Relaxed structures: Ag3Sn with Au on 4 of 18 Ag sites and In on 1 of 6 Sn sites

The cell and atoms relaxed within their starting symmetry. The learned potential PET-MAD chose the sites of any additives.

The crystal (Ag14Au4InSn5), relaxed in r2SCAN:
24
Lattice="7.1248 -0.0263 0.0461 3.2481 6.903 -0.0187 0.6304 1.5196 9.1327" pbc="T T T"
Ag 4.56 5.024 0.29
Ag 2.288 3.142 0.513
Sn 6.484 2.834 1.105
Ag 4.154 0.994 1.258
Ag 1.325 0.672 1.802
Sn 9.328 5.721 2.057
Au 6.454 5.426 2.553
Ag 4.141 3.549 2.759
Ag 8.465 3.178 3.359
Au 6.132 1.334 3.599
In 3.277 1.03 4.108
Ag 4.175 6.127 4.274
Ag 8.456 5.732 4.873
Sn 6.089 3.919 5.053
Au 3.228 3.588 5.561
Ag 0.925 1.757 5.8
Ag 5.23 1.384 6.41
Au 6.179 6.449 6.6
Sn 3.305 6.13 7.092
Ag 8.061 4.276 7.379
Ag 5.226 3.949 7.923
Sn 2.893 2.108 8.066
Ag 7.095 1.802 8.655
Ag 8.074 6.824 8.871
